Relaxed point defects in Sn2Ge4Te7 (R-3m)

Each is one defect in a periodic cell, named by the atoms that it adds and removes. Nearby atoms may have rearranged, and its site needn't be the most stable one. Unless it was free, the lattice is the bulk crystal's, which may come from another functional.

One Sn vacancy (Ge28Sn13Te49), relaxed in r2SCAN+rVV10:
90
Lattice="-8.333 -7.2166 0 -2.0832 10.8248 0 -24.9989 -4.811 -24.8885" pbc="T T T"
Sn -31.273 -10.719 -23.046
Sn -27.161 -3.682 -23.046
Sn -26.979 3.577 -23.046
Sn -29.144 -7.218 -22.938
Sn -31.258 -3.589 -22.938
Sn -29.165 0 -22.93
Sn -25.011 -0.018 -22.938
Te -29.179 -9.624 -21.18
Te -27.038 -6.038 -21.216
Te -29.157 -2.417 -21.18
Te -25.042 -2.432 -21.216
Te -27.077 1.216 -21.18
Te -22.916 1.203 -21.176
Te -25 4.861 -21.216
Ge -27.092 -8.42 -19.101
Ge -24.999 -4.811 -19.098
Ge -20.827 -4.819 -19.101
Ge -27.078 -1.194 -19.101
Ge -22.937 -1.203 -19.115
Ge -24.989 2.424 -19.115
Ge -20.821 2.387 -19.115
Te -24.999 -7.218 -17.626
Te -27.084 -3.607 -17.626
Te -22.914 -3.608 -17.626
Te -18.749 -3.608 -17.619
Te -25.002 0.016 -17.626
Te -20.844 -0.01 -17.626
Te -22.901 3.603 -17.626
Ge -22.912 -6.016 -15.389
Ge -24.999 -2.402 -15.389
Ge -20.837 -2.407 -15.384
Ge -16.665 -2.401 -15.384
Ge -22.916 1.203 -15.381
Ge -18.752 1.201 -15.389
Ge -20.829 4.808 -15.384
Te -20.831 -4.815 -13.959
Te -16.664 -4.808 -13.959
Te -22.92 -1.205 -13.955
Te -18.753 -1.203 -13.959
Te -14.582 -1.198 -13.955
Te -20.829 2.403 -13.955
Te -16.666 2.406 -13.971
Te -18.749 -3.608 -10.858
Te -14.578 -3.603 -10.858
Te -20.839 0.001 -10.858
Te -16.682 0.006 -10.853
Te -12.497 -0.006 -10.858
Te -18.736 3.619 -10.853
Te -14.58 3.592 -10.853
Ge -14.553 -6.005 -9.414
Ge -16.667 -2.394 -9.435
Ge -12.499 -2.406 -9.431
Ge -18.771 1.224 -9.414
Ge -14.59 1.173 -9.414
Ge -10.406 1.198 -9.435
Ge -12.509 4.804 -9.435
Te -16.666 2.406 -7.262
Te -12.472 -4.795 -7.193
Te -14.582 -1.234 -7.193
Te -10.444 -1.187 -7.193
Te -12.512 2.411 -7.235
Te -8.332 2.392 -7.235
Te -10.405 6.022 -7.235
Ge -8.359 -0.011 -5.799
Ge -14.579 3.636 -5.799
Ge -10.416 3.608 -5.785
Ge -8.31 7.199 -5.799
Ge -14.559 -3.787 -5.622
Ge -10.274 -3.499 -5.622
Ge -12.666 0.069 -5.622
Te -10.425 -6.01 -3.722
Te -12.499 -2.406 -3.722
Te -8.242 -2.355 -3.71
Te -6.251 1.099 -3.71
Te -10.415 1.193 -3.722
Te -8.325 4.817 -3.722
Te -6.339 8.472 -3.71
Sn -8.305 -4.748 -1.998
Sn -10.34 -1.229 -1.995
Sn -8.292 2.35 -1.998
Sn -4.227 2.353 -1.995
Sn -6.265 6.092 -1.995
Sn -4.235 9.614 -1.998
Te -6.246 -3.5 -0.046
Te -8.241 -0.057 -0.046
Te -4.262 -0.051 -0.046
Te -10.416 3.608 -0.036
Te -6.258 3.612 -0.015
Te -2.082 3.6 -0.015
Te -4.16 7.222 -0.015

One Ge vacancy (Ge27Sn14Te49), relaxed in r2SCAN+rVV10:
90
Lattice="-8.333 -7.2166 0 -2.0832 10.8248 0 -24.9989 -4.811 -24.8885" pbc="T T T"
Te -31.236 -8.415 -24.863
Te -33.334 -4.824 -24.863
Te -29.176 -4.803 -24.863
Te -24.999 -4.811 -24.877
Te -31.253 -1.203 -24.876
Te -27.08 -1.206 -24.876
Te -29.164 2.409 -24.876
Sn -31.25 -10.822 -22.895
Sn -29.128 -7.181 -22.861
Sn -31.298 -3.593 -22.861
Sn -27.084 -3.611 -22.895
Sn -24.987 -0.05 -22.861
Sn -29.165 0 -22.91
Sn -27.079 3.608 -22.895
Te -29.169 -9.624 -21.142
Te -27.05 -5.994 -21.119
Te -29.162 -2.408 -21.142
Te -24.998 -2.443 -21.119
Te -27.082 1.207 -21.142
Te -22.916 1.203 -21.138
Te -25.032 4.829 -21.119
Ge -27.013 -8.403 -19.03
Ge -20.881 -4.759 -19.03
Ge -27.103 -1.271 -19.03
Ge -22.879 -1.243 -19.028
Ge -25.052 2.394 -19.028
Ge -20.816 2.457 -19.028
Te -24.991 -7.21 -17.609
Te -27.08 -3.618 -17.609
Te -22.925 -3.605 -17.609
Te -18.749 -3.608 -17.589
Te -24.992 -0.043 -17.6
Te -20.799 0.027 -17.6
Te -22.956 3.624 -17.6
Ge -20.943 -2.484 -15.532
Ge -16.678 -2.27 -15.532
Ge -20.709 4.754 -15.532
Ge -22.902 -5.993 -15.394
Ge -25.023 -2.404 -15.394
Ge -22.916 1.203 -15.426
Ge -18.738 1.181 -15.394
Te -20.813 -4.822 -14.047
Te -16.666 -4.789 -14.047
Te -22.93 -1.21 -14.014
Te -18.768 -1.214 -14.047
Te -14.582 -1.187 -14.014
Te -20.819 2.397 -14.014
Te -16.666 2.406 -13.969
Te -18.749 -3.608 -10.976
Te -14.583 -3.61 -10.975
Te -20.831 0.001 -10.975
Te -16.671 -0.001 -10.979
Te -12.501 0.001 -10.975
Te -18.748 3.613 -10.979
Te -14.579 3.605 -10.979
Ge -14.579 -6.016 -9.551
Ge -16.667 -2.406 -9.552
Ge -12.499 -2.406 -9.55
Ge -18.749 1.207 -9.551
Ge -14.586 1.201 -9.551
Ge -10.416 1.204 -9.552
Ge -12.498 4.811 -9.552
Te -12.497 -4.812 -7.315
Te -14.585 -1.205 -7.315
Te -10.417 -1.2 -7.315
Te -16.666 2.406 -7.309
Te -12.499 2.405 -7.316
Te -8.333 2.406 -7.316
Te -10.416 6.014 -7.316
Ge -14.58 -3.611 -5.838
Ge -10.415 -3.605 -5.838
Ge -12.503 -0.001 -5.838
Ge -8.334 0.005 -5.835
Ge -14.578 3.607 -5.835
Ge -10.416 3.608 -5.835
Ge -8.337 7.214 -5.835
Te -10.413 -6.009 -3.746
Te -12.499 -2.406 -3.744
Te -8.332 -2.408 -3.742
Te -10.422 1.203 -3.746
Te -6.252 1.203 -3.742
Te -8.33 4.806 -3.746
Te -6.248 8.421 -3.742
Sn -8.321 -4.812 -1.965
Sn -10.417 -1.199 -1.966
Sn -6.25 -1.203 -1.962
Sn -8.34 2.395 -1.965
Sn -4.163 2.404 -1.966
Sn -6.253 6.011 -1.966
Sn -4.172 9.633 -1.965
